Relaxed point defects in MgCd7Te8 (F-43m)

Each is one defect in a periodic cell, named by the atoms that it adds and removes. Nearby atoms may have rearranged, and its site needn't be the most stable one. Unless it was free, the lattice is the bulk crystal's, which may come from another functional.

In in place of one Cd atom (Cd27InMg4Te32, charge +1), relaxed in r2SCAN+rVV10:
64
Lattice="0 13.0135 0 -13.0135 0 0 0 0 13.0135" pbc="T T T"
Cd -9.764 3.248 0.009
Cd -3.247 9.769 0.003
Te -11.404 1.613 1.606
Te -4.882 1.63 1.63
Te -8.105 4.909 1.586
Te -1.629 4.883 1.628
Te -11.382 8.132 1.631
Te -4.896 8.123 1.596
Te -8.132 11.381 1.628
Te -1.599 11.415 1.595
Cd -9.77 0.003 3.245
Cd -6.553 3.239 3.23
Cd -9.782 6.455 3.228
Cd -3.24 6.549 3.23
Cd -6.47 9.775 3.238
Cd -0.013 9.767 3.244
Cd -3.249 12.999 3.245
Cd -13.011 3.246 3.251
Te -8.113 1.602 4.889
Te -1.632 1.631 4.878
Te -11.408 4.895 4.897
Te -4.886 4.894 4.883
Te -8.125 8.122 4.882
Te -1.602 8.117 4.891
Te -11.382 11.382 4.876
Te -4.895 11.41 4.895
Mg -6.497 0.008 6.496
Cd -9.783 3.221 6.465
Cd -3.233 3.237 6.548
Mg -13.005 6.516 6.494
In -6.518 6.496 6.503
Cd -9.776 9.781 6.547
Cd -3.241 9.77 6.469
Cd -0.004 13.01 6.506
Te -11.383 1.629 8.133
Te -4.896 1.607 8.111
Te -8.128 4.881 8.124
Te -1.59 4.909 8.098
Te -11.407 8.118 8.109
Te -4.896 8.117 8.113
Te -8.102 11.419 8.1
Te -1.632 11.381 8.129
Cd -3.254 0.002 9.762
Cd -6.466 3.23 9.785
Cd -0.015 3.248 9.763
Cd -9.789 6.54 9.776
Cd -3.236 6.456 9.769
Cd -13.009 9.762 9.764
Cd -6.558 9.771 9.772
Cd -9.763 12.995 9.762
Te -8.134 1.628 11.381
Te -1.611 1.607 11.399
Te -11.386 4.879 11.382
Te -4.894 4.898 11.41
Te -8.121 8.111 11.404
Te -1.637 8.134 11.37
Te -11.403 11.402 11.402
Te -4.882 11.377 11.369
Mg -13.006 0.007 13.004
Cd -3.249 3.242 13.011
Mg -6.499 6.517 13.003
Cd -0.007 6.511 13.01
Cd -9.768 9.759 13.009
Cd -6.505 13.007 13.011

In in place of one Cd atom (Cd55InMg8Te64, charge -1), relaxed in r2SCAN+rVV10:
128
Lattice="-13.0135 0 13.0135 0 13.0135 13.0135 -13.0135 13.0135 0" pbc="T T T"
Cd -6.505 3.256 3.25
Cd -3.334 6.531 3.271
Cd -13.026 9.776 3.253
Cd -6.511 9.756 3.267
Cd -9.754 12.958 3.28
Cd -16.12 13.158 3.354
Te -14.384 14.914 4.612
Te -4.891 4.854 4.916
Te -8.143 8.126 4.897
Te -11.417 11.38 4.918
Cd -13.131 13.165 6.352
Cd -16.124 16.167 6.369
Cd -6.513 6.489 6.517
Cd -3.261 9.747 6.507
Cd -16.259 9.793 6.489
Cd -9.784 9.76 6.525
Mg -19.491 13.02 6.494
Mg -6.521 13 6.518
Cd -9.758 16.243 6.556
Mg -13.036 19.536 6.565
Te -17.854 14.642 8.047
Te -8.15 4.874 8.148
Te -11.42 8.101 8.123
Te -4.896 8.127 8.149
Te -8.125 11.389 8.131
Te -14.621 11.451 8.071
Te -11.419 14.6 8.133
Te -14.654 17.89 8.116
Cd -13.016 9.818 9.705
Cd -16.261 13.037 9.728
Cd -19.458 16.263 9.703
Cd -13.025 16.268 9.741
Cd -13.028 3.251 9.789
Cd -9.79 6.497 9.781
Cd -6.536 9.744 9.783
Cd -9.784 13.003 9.76
Cd -3.259 13.022 9.779
Cd -6.511 16.254 9.766
Cd -16.275 19.492 9.759
Cd -13.019 22.768 9.768
Te -14.656 8.19 11.333
Te -21.086 14.623 11.328
Te -11.4 4.867 11.415
Te -8.133 8.093 11.43
Te -17.883 11.397 11.366
Te -11.413 11.395 11.416
Te -4.891 11.372 11.394
Te -14.621 14.617 11.41
Te -8.143 14.625 11.393
Te -17.923 17.904 11.415
Te -11.392 17.887 11.385
Te -14.659 21.14 11.392
Cd -13.139 6.52 13.007
Cd -9.788 9.743 13.031
Cd -16.28 9.772 13.019
Cd -19.514 13.005 13.012
Mg -13.026 13.002 13.018
Cd -6.51 13.009 13.031
Cd -22.75 16.157 13.003
Cd -16.275 16.259 13.008
Cd -9.766 16.265 13.022
Cd -3.317 16.26 13
Mg -19.537 19.494 13.037
Cd -13.019 19.52 13.011
Mg -6.517 19.519 13.009
Cd -16.274 22.775 13.045
Mg -13.029 25.965 12.999
Te -14.794 4.891 14.648
Te -17.943 8.138 14.607
Te -21.129 11.366 14.636
Te -14.632 11.397 14.636
Te -8.147 11.376 14.646
Te -24.383 14.443 14.581
Te -11.415 14.613 14.624
Te -21.145 17.898 14.64
Te -14.649 17.889 14.646
Te -8.124 17.909 14.623
Te -17.926 21.117 14.627
Te -11.393 21.143 14.643
Te -14.652 24.417 14.644
Te -11.403 8.107 14.657
Te -17.901 14.635 14.651
Te -4.886 14.608 14.662
In -11.867 4.368 15.147
Cd -13.032 9.737 16.275
Cd -16.279 13 16.275
Cd -9.766 13.018 16.275
Cd -19.554 16.26 16.278
Cd -13.014 16.264 16.27
Cd -16.276 19.53 16.277
Cd -9.765 19.515 16.27
Cd -19.455 22.836 16.273
Cd -22.75 19.541 16.387
Te -14.643 8.097 17.922
Te -17.919 11.396 17.926
Te -11.398 11.379 17.897
Te -21.14 14.601 17.931
Te -14.647 14.634 17.901
Te -8.118 14.618 17.915
Te -17.9 17.881 17.9
Te -11.41 17.904 17.916
Te -14.622 21.122 17.918
Te -21.084 21.211 17.914
Te -17.844 24.486 17.889
Te -24.396 17.951 18.082
Cd -13.021 13.006 19.531
Cd -16.278 16.261 19.541
Cd -9.764 16.26 19.52
Cd -19.513 19.523 19.532
Mg -13.025 19.51 19.527
Cd -22.773 22.787 19.542
Te -17.922 14.605 21.135
Te -14.63 17.899 21.14
Te -24.417 21.148 21.145
Te -17.883 21.168 21.137
Te -21.111 24.433 21.118
Te -14.657 11.38 21.157
Te -11.399 14.637 21.155
Te -21.131 17.896 21.164
Cd -22.778 19.529 22.771
Cd -16.277 19.52 22.767
Cd -19.528 22.781 22.769
Cd -22.773 26.014 22.767
Te -14.635 14.613 24.442
Te -17.936 17.922 24.394
Te -21.128 21.131 24.413
Te -24.412 24.398 24.397
Cd -22.777 22.774 26.021

In in place of one Cd atom (Cd55InMg8Te64, atomic moments summing to 0.6 μB), relaxed in r2SCAN+rVV10:
128
Lattice="-13.0135 0 13.0135 0 13.0135 13.0135 -13.0135 13.0135 0" pbc="T T T"
Cd -3.305 6.557 3.269
Cd -6.506 9.76 3.263
Cd -9.729 12.983 3.269
Te -4.886 4.875 4.885
Te -8.139 8.13 4.887
Te -11.389 11.38 4.885
Te -14.672 14.624 4.907
Mg -6.5 0.004 6.504
Mg -13.012 6.505 6.505
Cd -6.515 6.505 6.515
Mg -0.006 6.538 6.542
Cd -9.763 9.756 6.525
Cd -3.258 9.759 6.505
Cd -13.015 13.011 6.512
Mg -6.5 13.005 6.51
Cd -9.73 16.25 6.534
Cd -16.277 16.273 6.531
Te -8.141 4.877 8.143
Te -11.409 8.109 8.12
Te -4.883 8.128 8.141
Te -14.645 11.389 8.135
Te -8.114 11.402 8.118
Te -17.914 14.622 8.116
Te -11.389 14.637 8.14
Te -14.623 17.915 8.119
Cd -9.768 6.511 9.769
Cd -13.008 9.767 9.754
Cd -6.522 9.755 9.766
Cd -16.269 13.028 9.759
Cd -9.762 12.998 9.765
Cd -3.256 13.015 9.76
Cd -19.51 16.266 9.758
Cd -13.026 16.27 9.764
Cd -6.504 16.255 9.76
Cd -16.271 19.51 9.768
Cd -13.012 22.772 9.765
Te -11.397 4.872 11.399
Te -14.652 8.149 11.373
Te -8.119 8.108 11.414
Te -17.893 11.389 11.381
Te -11.406 11.399 11.409
Te -4.881 11.378 11.39
Te -21.136 14.634 11.375
Te -14.621 14.62 11.409
Te -8.14 14.634 11.392
Te -17.915 17.91 11.408
Te -11.386 17.891 11.388
Te -14.647 21.143 11.392
Cd -13.021 6.535 12.989
Cd -16.269 9.772 13.021
Cd -9.768 9.754 13.012
Cd -19.517 13.017 13.011
Mg -13.013 13.012 13.014
Cd -6.512 13.008 13.016
Cd -22.746 16.268 12.996
Cd -16.27 16.268 13.007
Cd -9.763 16.268 13.026
Cd -3.293 16.252 12.968
Mg -19.522 19.514 13.019
Cd -13.015 19.522 13.015
Mg -6.513 19.521 13.009
Cd -16.27 22.77 13.029
Mg -13.014 25.991 12.983
Te -24.335 14.535 14.54
Te -14.729 4.953 14.579
Te -17.933 8.136 14.607
Te -11.397 8.124 14.649
Te -21.131 11.372 14.633
Te -14.623 11.407 14.624
Te -8.141 11.38 14.642
Te -17.894 14.64 14.644
Te -11.408 14.62 14.622
Te -4.886 14.636 14.643
Te -21.138 17.912 14.627
Te -14.642 17.891 14.642
Te -8.117 17.914 14.621
Te -17.917 21.125 14.622
Te -11.387 21.146 14.644
Te -14.624 24.419 14.621
In -12.966 3.285 16.228
Cd -13.029 9.762 16.269
Cd -16.269 13.006 16.267
Cd -9.763 13.023 16.268
Cd -19.533 16.27 16.265
Cd -13.008 16.267 16.268
Cd -6.522 16.269 16.267
Cd -22.747 19.546 16.27
Cd -16.269 19.53 16.267
Cd -9.762 19.512 16.268
Cd -19.507 22.781 16.267
Cd -13.026 22.775 16.266
Cd -16.274 26.013 16.266
Te -14.623 8.111 17.914
Te -17.908 11.401 17.912
Te -11.389 11.383 17.892
Te -21.121 14.615 17.917
Te -14.644 14.639 17.893
Te -8.116 14.62 17.914
Te -17.893 17.888 17.891
Te -11.404 17.909 17.911
Te -14.621 21.127 17.914
Te -21.133 21.164 17.902
Te -17.911 24.42 17.912
Te -24.345 17.992 17.995
Cd -13.013 13.016 19.519
Cd -16.267 16.268 19.53
Cd -9.761 16.268 19.515
Cd -19.514 19.524 19.518
Cd -22.772 22.784 19.533
Cd -16.266 22.779 19.511
Te -14.639 11.384 21.145
Te -17.91 14.618 21.128
Te -11.387 14.64 21.149
Te -14.621 17.91 21.127
Te -24.412 21.144 21.139
Te -17.893 21.152 21.145
Te -21.123 24.427 21.123
Te -21.131 17.898 21.16
Cd -13.024 16.268 22.773
Cd -22.776 19.531 22.776
Cd -16.267 19.516 22.764
Cd -19.531 22.781 22.77
Cd -22.77 26.02 22.77
Te -14.619 14.617 24.42
Te -17.929 17.922 24.396
Te -21.125 21.131 24.415
Te -24.408 24.404 24.402
Cd -22.775 22.771 26.02

In in place of one Cd atom (Cd27InMg4Te32, charge -1), relaxed in HSE06:
64
Lattice="0 13.0135 0 -13.0135 0 0 0 0 13.0135" pbc="T T T"
Mg -6.56 6.46 0.029
Cd -9.814 9.701 0.034
Cd -3.293 9.738 0.03
Cd -6.537 12.976 0.016
Te -11.379 1.39 1.565
Te -8.162 4.859 1.637
Te -1.829 4.897 1.599
Te -4.961 8.106 1.61
Te -8.149 11.334 1.63
Te -1.66 11.375 1.637
Te -4.919 1.566 1.664
Te -11.435 8.076 1.66
In -11.94 4.307 2.187
Cd -6.545 3.218 3.273
Cd -3.363 6.498 3.29
Cd -0.042 9.735 3.27
Cd -6.468 9.8 3.269
Cd -9.779 12.918 3.3
Cd -3.144 0.101 3.364
Cd -9.751 6.508 3.393
Te -1.401 1.861 4.623
Te -8.15 1.563 4.925
Te -4.92 4.826 4.93
Te -1.653 8.078 4.914
Te -8.091 8.184 4.917
Te -11.444 11.348 4.934
Te -4.86 11.44 4.9
Te -11.375 4.934 5.098
Cd -0.144 0.113 6.372
Cd -3.142 3.119 6.385
Cd -6.534 6.475 6.535
Cd -3.274 9.748 6.515
Mg -6.509 12.991 6.516
Cd -9.781 3.189 6.578
Mg -0.052 6.501 6.575
Cd -9.796 9.735 6.55
Te -4.864 1.595 8.067
Te -1.66 4.85 8.125
Te -4.904 8.121 8.145
Te -8.121 11.385 8.123
Te -1.634 11.42 8.086
Te -11.448 1.559 8.152
Te -8.152 4.86 8.167
Te -11.429 8.096 8.157
Cd -6.474 3.225 9.711
Cd -0.019 9.788 9.722
Cd -0.041 3.221 9.772
Cd -9.815 6.456 9.801
Cd -3.29 6.458 9.763
Cd -6.551 9.722 9.785
Cd -9.799 12.962 9.768
Cd -3.277 12.992 9.756
Te -8.1 1.581 11.329
Te -1.681 8.172 11.331
Te -1.652 1.576 11.428
Te -11.438 4.835 11.43
Te -4.958 4.882 11.399
Te -8.156 8.077 11.426
Te -11.425 11.351 11.41
Te -4.905 11.363 11.385
Cd -9.76 3.106 13.009
Cd -3.356 3.205 13.007
Cd -0.16 6.508 13.002
Mg -0.05 12.929 13.005

Sn in place of one Cd atom (Cd55Mg8SnTe64, charge +2), relaxed in r2SCAN+rVV10:
128
Lattice="-13.0135 0 13.0135 0 13.0135 13.0135 -13.0135 13.0135 0" pbc="T T T"
Cd -3.233 3.233 0.015
Mg -6.505 6.503 0.039
Cd -9.778 9.774 0.011
Cd -3.236 0.013 3.238
Cd -0.012 3.233 3.238
Cd -13.004 9.777 3.236
Cd -9.777 13.002 3.237
Cd -6.514 3.261 3.259
Cd -9.754 6.506 3.258
Cd -3.261 6.511 3.261
Cd -6.505 9.755 3.26
Te -4.882 4.876 4.882
Te -8.131 8.13 4.883
Te -11.386 11.382 4.887
Te -14.64 14.637 4.891
Cd -16.214 9.81 6.425
Cd -9.813 16.205 6.425
Mg -6.503 0.037 6.505
Cd -9.753 3.261 6.502
Cd -3.259 3.261 6.512
Mg -12.969 6.503 6.503
Cd -6.505 6.507 6.506
Mg -0.036 6.501 6.505
Cd -9.753 9.756 6.511
Cd -3.258 9.754 6.503
Cd -13.015 13.01 6.504
Mg -6.502 12.97 6.506
Te -8.132 4.88 8.132
Te -11.396 8.116 8.115
Te -4.88 8.129 8.132
Te -8.116 11.395 8.118
Te -17.911 14.63 8.116
Te -11.381 14.642 8.149
Te -14.631 17.908 8.117
Te -14.649 11.376 8.15
Cd -9.776 0.013 9.775
Cd -13.001 3.236 9.777
Cd -6.504 3.261 9.753
Cd -16.211 6.418 9.813
Cd -9.753 6.514 9.752
Cd -3.258 6.505 9.754
Cd -19.61 9.811 9.814
Cd -12.987 9.756 9.756
Cd -6.51 9.755 9.753
Cd -0.013 9.776 9.774
Cd -16.273 13.042 9.758
Cd -9.756 12.986 9.757
Cd -3.236 13.005 9.776
Cd -6.421 16.213 9.818
Cd -13.046 16.269 9.759
Cd -9.818 19.603 9.811
Te -11.383 4.886 11.384
Te -14.647 8.142 11.382
Te -8.114 8.115 11.397
Te -17.883 11.376 11.38
Te -11.405 11.403 11.407
Te -4.886 11.384 11.385
Te -21.138 14.639 11.385
Te -14.621 14.616 11.413
Te -8.147 14.645 11.382
Te -17.907 17.907 11.393
Te -11.381 17.877 11.378
Te -14.64 21.138 11.387
Cd -9.777 3.235 13.001
Cd -13.013 6.499 13.013
Mg -6.504 6.504 12.97
Cd -16.275 9.756 13.042
Cd -9.754 9.756 12.987
Cd -3.236 9.779 13.001
Cd -19.525 13.014 13.014
Mg -13.013 13.01 13.012
Cd -6.501 13.013 13.014
Cd -16.272 16.273 12.989
Cd -9.76 16.273 13.042
Cd -13.016 19.522 13.014
Mg -13.009 26.019 13.011
Te -14.64 4.884 14.645
Te -17.912 8.113 14.632
Te -11.383 8.145 14.647
Te -21.141 11.382 14.641
Te -14.624 11.407 14.618
Te -8.148 11.379 14.648
Te -24.419 14.617 14.62
Te -11.413 14.62 14.618
Te -4.888 14.637 14.643
Te -21.127 17.915 14.591
Te -14.652 17.883 14.65
Te -8.118 17.909 14.631
Te -17.919 21.126 14.592
Te -11.389 21.137 14.64
Te -14.623 24.417 14.623
Te -17.886 14.649 14.65
Cd -9.818 6.419 16.211
Cd -6.424 9.815 16.214
Cd -19.61 16.218 16.216
Cd -16.218 19.612 16.213
Cd -13.047 9.759 16.27
Cd -16.273 12.991 16.269
Cd -9.758 13.047 16.268
Cd -12.992 16.275 16.268
Te -14.628 8.111 17.912
Te -17.906 11.392 17.907
Te -11.382 11.38 17.876
Te -21.122 14.587 17.917
Te -14.65 14.648 17.881
Te -8.115 14.628 17.912
Te -24.443 17.906 17.915
Te -17.905 17.901 17.905
Te -11.394 17.905 17.905
Te -21.143 21.135 17.896
Te -14.593 21.122 17.918
Te -17.913 24.44 17.916
Cd -13.015 13.016 19.522
Sn -19.524 19.521 19.521
Cd -9.815 9.818 19.601
Cd -16.215 16.216 19.607
Te -14.641 11.385 21.139
Te -17.916 14.592 21.126
Te -11.386 14.639 21.137
Te -21.135 17.895 21.139
Te -14.59 17.913 21.125
Te -24.446 21.124 21.12
Te -17.899 21.132 21.143
Te -21.124 24.443 21.123
Te -14.617 14.617 24.421
Te -17.909 17.91 24.449
Te -21.126 21.117 24.446
Te -24.415 24.413 24.413

Sn in place of one Cd atom (Cd55Mg8SnTe64), relaxed in r2SCAN+rVV10:
128
Lattice="-13.0135 0 13.0135 0 13.0135 13.0135 -13.0135 13.0135 0" pbc="T T T"
Mg -6.505 6.49 0.021
Cd -9.765 6.503 3.268
Cd -6.504 9.762 3.256
Cd -9.784 13.015 3.269
Cd -13.025 16.244 3.261
Te -4.882 4.875 4.884
Te -8.133 8.13 4.89
Te -11.395 11.365 4.891
Te -14.657 14.628 4.893
Cd -9.757 3.253 6.506
Cd -6.507 6.505 6.509
Cd -9.769 9.748 6.526
Cd -16.226 9.803 6.523
Cd -3.252 9.758 6.505
Cd -12.977 13.047 6.503
Mg -6.507 12.982 6.515
Cd -16.283 16.263 6.524
Mg -13.028 19.499 6.516
Te -8.137 4.88 8.14
Te -11.421 8.094 8.119
Te -4.888 8.13 8.137
Te -14.599 11.427 8.142
Te -8.124 11.386 8.127
Te -17.93 14.609 8.118
Te -11.372 14.656 8.135
Te -14.642 17.902 8.127
Cd -9.779 0.004 9.779
Cd -6.504 3.254 9.761
Cd -16.243 6.501 9.813
Cd -9.761 6.522 9.765
Cd -3.267 6.503 9.766
Cd -6.525 9.748 9.772
Cd -13.002 9.767 9.757
Cd -16.256 13.041 9.758
Cd -9.756 13.015 9.756
Cd -3.266 13.012 9.787
Cd -13.025 16.271 9.759
Cd -13.036 22.77 9.792
Cd -19.57 9.818 9.855
Te -11.385 4.865 11.385
Te -14.612 8.14 11.413
Te -8.112 8.092 11.426
Te -17.872 11.418 11.415
Te -11.392 11.404 11.398
Te -4.888 11.366 11.4
Te -21.156 14.642 11.394
Te -14.602 14.616 11.411
Te -8.132 14.657 11.371
Te -17.918 17.901 11.411
Te -11.372 17.887 11.372
Te -14.663 21.136 11.408
Cd -13.017 6.475 13.022
Cd -16.267 9.758 13.027
Cd -9.752 9.767 13.004
Cd -19.546 13.004 13.019
Mg -13.005 12.998 13.015
Cd -6.504 13.047 12.981
Cd -3.26 16.246 13.025
Cd -22.79 16.258 13.032
Cd -16.255 16.268 12.999
Cd -9.754 16.275 13.023
Mg -19.534 19.486 13.028
Cd -12.977 19.521 12.98
Cd -9.788 22.773 13.037
Mg -13.035 25.995 13.04
Cd -16.3 22.749 13.058
Te -17.918 8.108 14.628
Te -11.408 8.141 14.618
Te -14.62 11.399 14.628
Te -8.138 11.424 14.609
Te -24.438 14.602 14.629
Te -17.88 14.606 14.604
Te -11.4 14.621 14.609
Te -21.15 17.89 14.643
Te -14.591 17.881 14.596
Te -8.121 17.904 14.643
Te -17.944 21.097 14.647
Te -14.655 4.862 14.659
Te -21.167 11.38 14.66
Te -4.89 14.63 14.658
Te -11.405 21.139 14.664
Te -14.65 24.391 14.653
Cd -9.81 6.498 16.246
Cd -6.522 9.797 16.238
Cd -19.553 16.186 16.221
Cd -16.214 19.514 16.216
Cd -16.268 6.523 16.276
Cd -13.025 9.755 16.275
Cd -16.267 13.012 16.269
Cd -9.755 13.04 16.262
Cd -12.997 16.268 16.259
Cd -6.523 16.262 16.285
Cd -13.055 22.748 16.303
Cd -16.293 26.003 16.294
Te -17.724 17.687 17.717
Te -21.294 21.277 17.817
Te -14.618 8.103 17.929
Te -17.908 11.394 17.915
Te -11.409 11.414 17.879
Te -21.131 14.59 17.93
Te -14.599 14.605 17.884
Te -8.111 14.605 17.935
Te -24.438 17.899 17.912
Te -11.407 17.901 17.923
Te -14.644 21.096 17.946
Te -17.929 24.395 17.934
Sn -19.414 19.554 19.438
Cd -16.223 16.191 19.546
Cd -22.773 16.269 19.492
Mg -13.024 19.488 19.54
Mg -19.536 26.002 19.544
Cd -9.848 9.812 19.569
Cd -13.016 13.002 19.551
Te -17.922 14.595 21.137
Te -24.461 21.121 21.146
Te -14.656 11.376 21.169
Te -11.393 14.644 21.16
Te -21.2 17.877 21.194
Te -14.644 17.892 21.151
Te -21.158 24.41 21.159
Te -17.799 21.299 21.311
Cd -19.494 16.275 22.77
Cd -13.037 16.257 22.791
Cd -22.789 19.573 22.793
Te -14.627 14.598 24.444
Te -17.909 17.901 24.438
Te -24.433 24.408 24.435
Te -21.14 21.12 24.467

Sn in place of one Cd atom (Cd55Mg8SnTe64, charge +1, atomic moments summing to 0.6 μB), relaxed in r2SCAN+rVV10:
128
Lattice="-13.0135 0 13.0135 0 13.0135 13.0135 -13.0135 13.0135 0" pbc="T T T"
Cd -3.248 3.24 0.01
Mg -6.507 6.505 0.018
Cd -9.771 13.005 3.247
Cd -6.52 3.259 3.259
Cd -9.756 6.498 3.258
Cd -3.262 6.515 3.261
Cd -6.502 9.754 3.26
Cd -13.021 16.251 3.25
Te -4.883 4.875 4.882
Te -8.134 8.129 4.883
Te -11.388 11.375 4.885
Te -14.649 14.633 4.889
Mg -6.505 0.016 6.507
Cd -9.757 3.259 6.499
Cd -3.26 3.258 6.518
Mg -12.994 6.504 6.503
Cd -6.507 6.507 6.506
Mg -0.017 6.503 6.504
Cd -16.227 9.799 6.47
Cd -9.755 9.756 6.517
Cd -3.261 9.753 6.5
Cd -13.011 13.013 6.504
Mg -6.502 12.992 6.506
Cd -9.796 16.221 6.461
Te -8.132 4.879 8.13
Te -11.405 8.114 8.113
Te -4.883 8.129 8.134
Te -14.637 11.389 8.148
Te -8.115 11.401 8.114
Te -17.913 14.623 8.117
Te -11.386 14.637 8.146
Te -14.626 17.91 8.114
Cd -6.502 3.258 9.755
Cd -16.214 6.449 9.813
Cd -9.757 6.515 9.753
Cd -3.258 6.497 9.754
Cd -19.58 9.81 9.815
Cd -12.994 9.76 9.761
Cd -6.519 9.756 9.753
Cd -0.009 9.765 9.77
Cd -16.27 13.034 9.763
Cd -9.755 12.996 9.758
Cd -3.249 13.009 9.769
Cd -6.46 16.231 9.801
Cd -13.035 16.27 9.758
Cd -9.805 19.566 9.795
Te -11.384 4.878 11.382
Te -14.633 8.142 11.399
Te -8.117 8.113 11.401
Te -17.884 11.389 11.397
Te -11.401 11.406 11.407
Te -4.887 11.378 11.385
Te -21.145 14.638 11.382
Te -14.619 14.621 11.41
Te -8.143 14.64 11.389
Te -17.91 17.908 11.397
Te -11.388 17.881 11.385
Te -14.649 21.139 11.388
Cd -9.772 3.24 13.011
Cd -13.011 6.494 13.018
Mg -6.506 6.504 12.991
Cd -16.269 9.76 13.04
Cd -9.759 9.758 12.998
Cd -3.251 9.765 13.017
Cd -19.529 13.015 13.018
Mg -13.011 13.014 13.012
Cd -6.503 13.013 13.014
Cd -16.271 16.27 12.997
Cd -9.759 16.273 13.032
Cd -13.015 19.522 13.012
Cd -9.774 22.775 13.019
Mg -13.015 26.019 13.014
Te -14.644 4.879 14.649
Te -17.914 8.114 14.626
Te -11.39 8.14 14.643
Te -21.145 11.376 14.642
Te -14.619 11.411 14.62
Te -8.146 11.388 14.64
Te -24.422 14.616 14.622
Te -17.886 14.637 14.64
Te -11.409 14.624 14.618
Te -21.13 17.912 14.608
Te -14.64 17.883 14.638
Te -8.116 17.911 14.626
Te -17.924 21.122 14.615
Te -11.391 21.137 14.649
Te -14.627 24.413 14.623
Te -4.887 14.635 14.651
Cd -9.807 6.446 16.225
Cd -6.47 9.796 16.233
Cd -19.578 16.225 16.223
Cd -16.234 19.564 16.226
Cd -13.039 9.759 16.269
Cd -16.271 12.995 16.268
Cd -9.762 13.037 16.267
Cd -13 16.271 16.267
Cd -13.022 22.776 16.263
Cd -16.264 26.02 16.264
Te -17.836 17.825 17.832
Te -21.215 21.199 17.843
Te -14.626 8.112 17.913
Te -17.909 11.397 17.908
Te -11.393 11.389 17.88
Te -21.125 14.604 17.915
Te -14.64 14.636 17.884
Te -8.116 14.622 17.915
Te -24.428 17.903 17.916
Te -11.401 17.907 17.908
Te -14.621 21.119 17.92
Te -17.917 24.416 17.92
Cd -13.017 13.014 19.526
Sn -19.508 19.527 19.526
Cd -9.809 9.81 19.574
Cd -16.224 16.225 19.572
Te -14.645 11.38 21.142
Te -17.915 14.612 21.127
Te -11.384 14.639 21.142
Te -14.61 17.912 21.127
Te -24.433 21.125 21.124
Te -21.126 24.428 21.126
Te -21.2 17.841 21.199
Te -17.828 21.211 21.233
Cd -9.771 13.013 22.782
Cd -13.014 16.254 22.782
Te -14.622 14.616 24.423
Te -17.911 17.91 24.433
Te -21.131 21.119 24.43
Te -24.418 24.413 24.418

Sn in place of one Cd atom (Cd27Mg4SnTe32, charge +2), relaxed in HSE06:
64
Lattice="0 13.0135 0 -13.0135 0 0 0 0 13.0135" pbc="T T T"
Cd -9.772 3.239 0.009
Cd -3.239 9.776 0.001
Te -11.407 1.609 1.606
Te -4.878 1.64 1.635
Te -8.104 4.91 1.575
Te -1.634 4.881 1.632
Te -11.374 8.135 1.635
Te -4.897 8.122 1.586
Te -8.133 11.378 1.631
Te -1.598 11.416 1.593
Cd -9.774 0.002 3.239
Cd -13.012 3.241 3.244
Cd -6.59 3.213 3.205
Cd -9.805 6.419 3.203
Cd -3.214 6.583 3.205
Cd -6.433 9.801 3.211
Cd -0.01 9.774 3.235
Cd -3.241 13.004 3.235
Te -8.114 1.594 4.894
Te -1.64 1.639 4.873
Te -11.416 4.895 4.899
Te -4.901 4.909 4.896
Te -8.108 8.111 4.896
Te -1.592 8.117 4.89
Te -11.374 11.376 4.871
Te -4.895 11.422 4.893
Cd -9.812 3.193 6.434
Cd -3.214 9.797 6.429
Mg -6.496 0.009 6.495
Mg -13.004 6.517 6.493
Sn -6.516 6.498 6.509
Cd -0.007 13.007 6.498
Cd -3.207 3.212 6.585
Cd -9.802 9.807 6.582
Te -11.385 1.627 8.137
Te -4.898 1.598 8.111
Te -8.119 4.891 8.115
Te -1.58 4.91 8.098
Te -11.416 8.116 8.109
Te -4.903 8.109 8.103
Te -8.101 11.43 8.098
Te -1.637 11.374 8.13
Cd -3.247 0 9.768
Cd -6.434 3.202 9.812
Cd -0.017 3.239 9.769
Cd -3.207 6.42 9.798
Cd -9.816 6.573 9.804
Cd -13.01 9.767 9.77
Cd -6.593 9.801 9.799
Cd -9.772 12.993 9.768
Te -8.141 1.63 11.375
Te -1.613 1.605 11.402
Te -11.383 4.871 11.376
Te -4.898 4.898 11.416
Te -8.12 8.11 11.412
Te -1.639 8.136 11.367
Te -11.406 11.4 11.405
Te -4.879 11.374 11.367
Mg -13.007 0.007 13.003
Cd -3.244 3.239 13.011
Mg -6.499 6.518 13.001
Cd -0.003 6.512 13.01
Cd -9.772 9.765 13.01
Cd -6.502 13.01 13.012

Sn in place of one Cd atom (Cd27Mg4SnTe32, charge +1, atomic moments summing to 0.7 μB), relaxed in HSE06:
64
Lattice="0 13.0135 0 -13.0135 0 0 0 0 13.0135" pbc="T T T"
Cd -9.764 3.249 0.002
Cd -13.011 6.511 -0.001
Cd -3.246 9.769 0.011
Te -11.403 1.614 1.601
Te -4.875 1.625 1.625
Te -8.104 4.91 1.58
Te -1.622 4.881 1.619
Te -11.388 8.137 1.625
Te -4.899 8.12 1.601
Te -8.134 11.391 1.614
Te -1.595 11.418 1.592
Cd -9.769 0.003 3.238
Cd -13.011 3.247 3.244
Cd -6.56 3.22 3.208
Cd -9.798 6.448 3.209
Cd -3.231 6.54 3.22
Cd -6.478 9.787 3.224
Cd -0.017 9.765 3.243
Cd -3.249 12.994 3.242
Te -4.84 4.824 4.834
Te -8.193 8.173 4.832
Te -8.114 1.6 4.888
Te -1.625 1.622 4.865
Te -11.41 4.894 4.896
Te -1.608 8.114 4.892
Te -11.39 11.391 4.864
Te -4.897 11.404 4.895
Cd -13.009 0.005 6.496
Mg -6.495 0.008 6.492
Cd -9.787 3.215 6.46
Cd -3.211 3.216 6.549
Mg -13.005 6.517 6.49
Sn -6.489 6.526 6.495
Cd -9.798 9.804 6.548
Cd -3.22 9.79 6.474
Te -11.383 1.628 8.132
Te -4.896 1.605 8.109
Te -8.152 4.856 8.149
Te -1.588 4.911 8.097
Te -11.409 8.118 8.108
Te -8.1 11.42 8.096
Te -1.615 11.397 8.13
Te -4.826 8.182 8.201
Cd -3.25 0.003 9.762
Cd -6.463 3.222 9.791
Cd -0.01 3.25 9.759
Cd -9.794 6.543 9.781
Cd -3.202 6.454 9.801
Cd -13.007 9.766 9.763
Cd -6.559 9.802 9.8
Cd -9.759 12.999 9.757
Te -8.134 1.627 11.381
Te -1.606 1.61 11.396
Te -11.386 4.879 11.382
Te -4.893 4.898 11.409
Te -8.12 8.112 11.404
Te -1.619 8.145 11.389
Te -11.399 11.407 11.399
Te -4.874 11.391 11.387
Mg -13.002 0.009 12.999
Cd -6.502 0.003 13.012
Cd -3.247 3.242 13.01
Mg -6.496 6.519 12.999
Cd -9.769 9.76 13.008
